Relaxed structures from a DFT study of the ligand transfer F* + Hacac → acac* + HF, which hands acac to a top Hf atom (originally bonded to 6 F) on amorphous HfF4

They can include metastable forms and reference structures, such as a clean host or a free molecule. Learned potentials proposed many of the starting structures, and made any amorphous part.

A slab (C5F84H8Hf21O2), relaxed in r2SCAN+rVV10 with the first 41 atoms held:
120
Lattice="11.8 0 0 0 11.8 0 0 0 27.5" pbc="T T F"
F 5.717 9.584 6
F 1.492 7.548 6.907
F 9.397 2.659 7.144
F 1.214 11.111 7.293
F 5.964 4.958 7.647
F 2.848 3.16 7.697
F 9.274 11.02 7.718
F 5.382 11.571 7.737
F 3.58 6.214 7.822
F 3.494 8.928 7.803
Hf 5.394 9.531 7.841
F 5.854 7.575 8.051
F 11.416 1.073 8.326
F 5.754 2.096 8.572
F 0.294 3.442 8.555
F 7.288 9.639 8.612
F 8.407 6.707 8.658
Hf 2.073 7.484 8.687
Hf 10.201 2.698 8.822
F 10.072 4.825 8.817
F 11.653 7.276 8.796
F 3.118 0.094 8.944
F 1.584 5.478 9.087
Hf 5.205 5.897 9.073
Hf 1.021 11.507 9.11
F 1.482 9.423 9.271
Hf 2.189 3.504 9.42
Hf 8.826 10.73 9.517
Hf 5.036 0.693 9.615
F 9.318 0.978 9.594
F 9.474 8.8 9.646
Hf 9.971 6.732 9.745
F 4.931 10.3 9.732
F 11.016 10.793 9.744
F 8.427 3.249 9.844
F 3.878 7.447 9.807
F 1.375 1.622 9.867
F 7.02 11.754 9.894
F 3.743 4.77 10.005
F 3.712 2.307 10.123
F 6.196 4.356 10.172
F 6.256 6.866 10.526
F 10.857 2.752 10.87
F 1.639 7.377 10.863
F 10.894 5.306 10.99
F 1.714 11.211 11.124
F 6.039 1.946 11.172
F 1.32 3.744 11.303
F 8.652 6.648 11.307
F 11.045 7.723 11.297
F 4.138 0.248 11.482
F 7.375 8.944 11.467
Hf 7.36 3.428 11.555
F 9.023 11.058 11.595
F 8.42 1.671 12.033
F 11.308 0.342 12.126
F 9.161 4.096 12.253
F 6.872 5.215 12.393
Hf 6.963 7.334 12.447
Hf 11.377 3.98 12.474
F 2.279 9.221 12.513
F 0.741 5.69 12.688
F 4.936 7.165 12.674
Hf 0.788 7.744 12.665
Hf 2.858 11.149 12.785
F 11.501 9.502 12.861
F 4.624 10.111 12.861
Hf 9.691 0.496 13.116
F 2.402 1.354 13.089
F 4.197 4.49 13.321
F 10.586 2.354 13.436
F 6.804 2.985 13.512
F 2.521 6.936 13.601
F 4.652 1.536 13.826
F 1.201 3.41 13.75
F 8.474 7.125 13.782
F 10.963 7.169 13.786
F 6.665 8.867 13.878
F 6.575 11.584 13.948
F 9.445 10.463 14.04
F 1.251 11.052 14.051
F 10.698 4.813 14.181
Hf 3.133 2.915 14.337
F 6.152 6.291 14.55
F 8.406 1.265 14.631
Hf 4.181 6.3 14.553
F 0.978 8.561 14.698
F 10.93 0.27 14.805
F 3.574 11.037 14.777
F 4.259 8.431 14.865
Hf 11.382 10.047 14.922
Hf 5.423 10.122 14.865
Hf 6.421 1.689 15.061
F 2.867 4.753 15.244
Hf 9.746 6.387 15.312
F 8.546 4.863 15.404
F 4.968 3.14 15.482
F 10.176 8.567 15.606
F 2.562 2.001 15.864
F 5.524 0.139 16.047
F 4.212 6.481 16.443
F 6.228 9.471 16.458
F 11.119 6.096 16.583
F 7.116 2.213 16.722
F 0.118 10.371 16.702
H 7.318 5.437 16.768
O 8.398 6.973 16.782
O 6.591 5.093 17.334
H 8.56 9.585 17.495
C 8.034 7.578 17.852
C 8.749 8.819 18.25
C 6.316 5.879 18.333
H 9.826 8.637 18.259
H 4.285 5.435 18.584
C 6.988 7.062 18.62
C 5.203 5.382 19.174
H 8.42 9.185 19.218
H 5.371 4.331 19.415
H 6.676 7.612 19.495
H 5.087 5.966 20.082

A slab (C5F84H8Hf21O2), relaxed in r2SCAN+rVV10 with the first 41 atoms held:
120
Lattice="11.8 0 0 0 11.8 0 0 0 27.5" pbc="T T F"
F 5.717 9.584 6
F 1.492 7.548 6.907
F 9.397 2.659 7.144
F 1.214 11.111 7.293
F 5.964 4.958 7.647
F 2.848 3.16 7.697
F 9.274 11.02 7.718
F 5.382 11.571 7.737
F 3.58 6.214 7.822
F 3.494 8.928 7.803
Hf 5.394 9.531 7.841
F 5.854 7.575 8.051
F 11.416 1.073 8.326
F 5.754 2.096 8.572
F 0.294 3.442 8.555
F 7.288 9.639 8.612
F 8.407 6.707 8.658
Hf 2.073 7.484 8.687
Hf 10.201 2.698 8.822
F 10.072 4.825 8.817
F 11.653 7.276 8.796
F 3.118 0.094 8.944
F 1.584 5.478 9.087
Hf 5.205 5.897 9.073
Hf 1.021 11.507 9.11
F 1.482 9.423 9.271
Hf 2.189 3.504 9.42
Hf 8.826 10.73 9.517
Hf 5.036 0.693 9.615
F 9.318 0.978 9.594
F 9.474 8.8 9.646
Hf 9.971 6.732 9.745
F 4.931 10.3 9.732
F 11.016 10.793 9.744
F 8.427 3.249 9.844
F 3.878 7.447 9.807
F 1.375 1.622 9.867
F 7.02 11.754 9.894
F 3.743 4.77 10.005
F 3.712 2.307 10.123
F 6.196 4.356 10.172
F 6.261 6.864 10.527
F 10.861 2.746 10.867
F 1.635 7.379 10.864
F 10.894 5.301 10.985
F 1.707 11.217 11.122
F 6.037 1.943 11.172
F 1.325 3.738 11.306
F 8.653 6.652 11.309
F 11.04 7.717 11.308
F 4.137 0.249 11.483
F 7.364 8.949 11.487
Hf 7.361 3.424 11.551
F 9.021 11.054 11.598
F 8.417 1.665 12.039
F 11.301 0.335 12.13
F 9.165 4.089 12.246
F 6.883 5.212 12.379
Hf 11.377 3.974 12.469
Hf 6.964 7.33 12.46
F 2.269 9.228 12.509
F 4.919 7.188 12.643
F 0.737 5.687 12.682
Hf 0.787 7.744 12.672
Hf 2.847 11.158 12.781
F 11.494 9.498 12.874
F 4.605 10.109 12.865
Hf 9.687 0.488 13.123
F 2.412 1.368 13.092
F 4.224 4.504 13.312
F 10.585 2.348 13.432
F 6.807 2.99 13.51
F 2.515 6.936 13.607
F 4.656 1.561 13.835
F 1.198 3.412 13.754
F 8.504 7.176 13.778
F 10.987 7.163 13.819
F 6.655 8.885 13.898
F 1.244 11.067 14.042
F 6.559 11.596 13.951
F 9.444 10.459 14.053
F 10.69 4.802 14.174
Hf 3.133 2.939 14.339
Hf 4.206 6.312 14.52
F 6.197 6.35 14.456
F 8.4 1.267 14.642
F 0.994 8.577 14.701
F 10.925 0.272 14.811
F 3.567 11.059 14.777
F 4.239 8.423 14.869
Hf 5.403 10.134 14.863
Hf 11.39 10.051 14.936
Hf 6.42 1.705 15.06
F 2.861 4.788 15.215
F 8.503 4.883 15.349
Hf 9.73 6.353 15.307
F 4.976 3.176 15.48
F 10.201 8.566 15.644
F 2.576 2.022 15.868
F 5.531 0.16 16.056
F 4.42 6.37 16.402
F 6.097 9.476 16.499
F 11.073 5.998 16.594
F 7.103 2.279 16.718
F 0.178 10.396 16.691
O 8.499 7.122 16.844
H 6.622 5.169 16.899
H 8.851 8.737 17.235
C 7.144 5.401 17.827
C 7.66 6.788 17.768
O 8.623 9.485 17.842
H 7.973 4.693 17.889
H 6.468 5.265 18.666
C 7.259 7.752 18.7
C 7.718 9.059 18.684
H 6.629 10.816 19.014
H 6.523 7.478 19.44
C 7.215 10.104 19.601
H 8.05 10.656 20.034
H 6.588 9.688 20.384

A slab (C5F84H8Hf21O2), relaxed in r2SCAN+rVV10 with the first 41 atoms held:
120
Lattice="11.8 0 0 0 11.8 0 0 0 27.5" pbc="T T F"
F 5.717 9.584 6
F 1.492 7.548 6.907
F 9.397 2.659 7.144
F 1.214 11.111 7.293
F 5.964 4.958 7.647
F 2.848 3.16 7.697
F 9.274 11.02 7.718
F 5.382 11.571 7.737
F 3.58 6.214 7.822
F 3.494 8.928 7.803
Hf 5.394 9.531 7.841
F 5.854 7.575 8.051
F 11.416 1.073 8.326
F 5.754 2.096 8.572
F 0.294 3.442 8.555
F 7.288 9.639 8.612
F 8.407 6.707 8.658
Hf 2.073 7.484 8.687
Hf 10.201 2.698 8.822
F 10.072 4.825 8.817
F 11.653 7.276 8.796
F 3.118 0.094 8.944
F 1.584 5.478 9.087
Hf 5.205 5.897 9.073
Hf 1.021 11.507 9.11
F 1.482 9.423 9.271
Hf 2.189 3.504 9.42
Hf 8.826 10.73 9.517
Hf 5.036 0.693 9.615
F 9.318 0.978 9.594
F 9.474 8.8 9.646
Hf 9.971 6.732 9.745
F 4.931 10.3 9.732
F 11.016 10.793 9.744
F 8.427 3.249 9.844
F 3.878 7.447 9.807
F 1.375 1.622 9.867
F 7.02 11.754 9.894
F 3.743 4.77 10.005
F 3.712 2.307 10.123
F 6.196 4.356 10.172
F 6.254 6.848 10.553
F 10.851 2.767 10.874
F 1.637 7.357 10.865
F 10.903 5.317 10.981
F 1.74 11.21 11.124
F 6.017 1.924 11.168
F 1.297 3.789 11.302
F 8.656 6.613 11.308
F 11.05 7.738 11.296
F 4.175 0.227 11.476
Hf 7.341 3.398 11.536
F 7.411 8.89 11.577
F 9.027 11.045 11.593
F 8.398 1.644 12.025
F 11.297 0.401 12.106
F 9.132 4.081 12.214
F 6.844 5.154 12.391
Hf 11.33 4.005 12.477
Hf 6.989 7.256 12.509
F 2.325 9.22 12.493
F 4.956 7.136 12.698
Hf 0.802 7.771 12.663
F 0.665 5.711 12.766
F 11.581 9.569 12.831
Hf 2.908 11.137 12.781
F 4.665 10.08 12.877
F 2.394 1.376 12.985
Hf 9.688 0.49 13.108
F 4.162 4.425 13.287
F 10.512 2.389 13.455
F 6.763 2.93 13.5
F 2.521 6.913 13.575
F 1.111 3.377 13.747
F 4.599 1.422 13.813
F 8.493 6.851 13.827
F 10.938 7.327 13.78
F 6.699 8.752 13.986
F 9.507 10.457 14.023
F 1.285 11.133 14.013
F 6.581 11.495 13.992
F 10.507 4.901 14.125
Hf 3.079 2.873 14.286
F 6.138 6.153 14.531
F 8.375 1.239 14.625
Hf 4.168 6.232 14.553
F 1.045 8.614 14.674
F 10.937 0.317 14.791
F 3.566 10.936 14.79
F 4.252 8.341 14.897
Hf 5.419 10.024 14.921
Hf 11.458 10.097 14.916
Hf 6.362 1.603 15.017
F 2.787 4.703 15.182
F 4.892 3.06 15.435
Hf 9.896 6.531 15.426
F 10.271 8.676 15.708
F 2.457 1.952 15.795
H 11.133 2.758 15.784
F 5.485 0.1 16.059
F 4.256 6.302 16.432
F 11.552 6.453 16.367
H 0.166 4.115 16.534
O 9.401 4.769 16.487
F 8.436 7.1 16.527
F 6.126 9.443 16.561
F 0.296 10.528 16.634
F 7.047 2.248 16.653
C 11.274 3.292 16.727
C 9.965 3.833 17.173
H 11.701 2.605 17.453
H 7.974 5.173 17.452
O 7.458 4.817 18.213
C 9.316 3.336 18.304
C 8.088 3.808 18.746
H 9.767 2.515 18.841
H 6.52 2.614 19.45
C 7.355 3.183 19.87
H 7.987 2.51 20.442
H 6.929 3.953 20.513

A slab (C5F83H7Hf21O2), relaxed in r2SCAN+rVV10 with the first 41 atoms held:
118
Lattice="11.8 0 0 0 11.8 0 0 0 27.5" pbc="T T F"
F 5.717 9.584 6
F 1.492 7.548 6.907
F 9.397 2.659 7.144
F 1.214 11.111 7.293
F 5.964 4.958 7.647
F 2.848 3.16 7.697
F 9.274 11.02 7.718
F 5.382 11.571 7.737
F 3.58 6.214 7.822
F 3.494 8.928 7.803
Hf 5.394 9.531 7.841
F 5.854 7.575 8.051
F 11.416 1.073 8.326
F 5.754 2.096 8.572
F 0.294 3.442 8.555
F 7.288 9.639 8.612
F 8.407 6.707 8.658
Hf 2.073 7.484 8.687
Hf 10.201 2.698 8.822
F 10.072 4.825 8.817
F 11.653 7.276 8.796
F 3.118 0.094 8.944
F 1.584 5.478 9.087
Hf 5.205 5.897 9.073
Hf 1.021 11.507 9.11
F 1.482 9.423 9.271
Hf 2.189 3.504 9.42
Hf 8.826 10.73 9.517
Hf 5.036 0.693 9.615
F 9.318 0.978 9.594
F 9.474 8.8 9.646
Hf 9.971 6.732 9.745
F 4.931 10.3 9.732
F 11.016 10.793 9.744
F 8.427 3.249 9.844
F 3.878 7.447 9.807
F 1.375 1.622 9.867
F 7.02 11.754 9.894
F 3.743 4.77 10.005
F 3.712 2.307 10.123
F 6.196 4.356 10.172
F 6.263 6.874 10.51
F 10.858 2.749 10.872
F 1.648 7.374 10.863
F 10.891 5.303 10.996
F 1.708 11.216 11.126
F 6.047 1.953 11.171
F 1.321 3.732 11.305
F 8.651 6.674 11.304
F 11.055 7.72 11.296
F 7.341 8.975 11.444
F 4.131 0.254 11.485
Hf 7.368 3.434 11.556
F 9.02 11.06 11.598
F 8.43 1.679 12.042
F 11.304 0.326 12.14
F 9.177 4.102 12.27
F 6.894 5.235 12.366
Hf 6.934 7.364 12.429
Hf 11.385 3.973 12.475
F 2.27 9.224 12.512
F 4.895 7.207 12.619
F 0.757 5.681 12.676
Hf 0.798 7.739 12.665
Hf 2.844 11.159 12.792
F 11.489 9.482 12.878
F 4.6 10.122 12.875
Hf 9.688 0.487 13.127
F 2.408 1.361 13.119
F 4.234 4.516 13.323
F 10.602 2.344 13.437
F 6.801 3.001 13.504
F 2.523 6.94 13.623
F 8.495 7.277 13.732
F 4.66 1.577 13.834
F 1.214 3.418 13.751
F 10.983 7.129 13.783
F 6.637 8.921 13.856
F 9.435 10.452 14.048
F 6.566 11.615 13.959
F 1.241 11.039 14.058
F 10.757 4.78 14.233
Hf 3.144 2.945 14.347
F 6.204 6.4 14.417
Hf 4.222 6.323 14.523
F 8.41 1.281 14.639
F 0.976 8.546 14.704
F 10.919 0.253 14.82
F 3.573 11.068 14.788
F 4.258 8.434 14.891
Hf 11.369 10.025 14.937
Hf 5.418 10.152 14.879
Hf 6.43 1.727 15.071
F 8.416 4.891 15.103
F 2.866 4.798 15.221
Hf 9.645 6.346 15.193
F 4.971 3.179 15.493
F 10.203 8.518 15.618
F 2.558 2.054 15.883
F 5.53 0.19 16.06
F 4.432 6.37 16.406
F 6.186 9.512 16.485
F 7.137 2.315 16.708
O 8.378 6.989 16.688
F 0.149 10.355 16.701
O 10.806 5.879 16.782
C 8.342 6.788 17.946
C 10.588 5.784 18.057
H 6.245 6.779 18.173
H 0.15 4.222 18.464
H 6.996 8.323 18.467
C 9.399 6.181 18.648
C 7.113 7.251 18.641
H 0.806 5.831 18.68
C 11.716 5.219 18.844
H 9.294 6.054 19.715
H 7.134 7.043 19.707
H 11.494 5.165 19.907
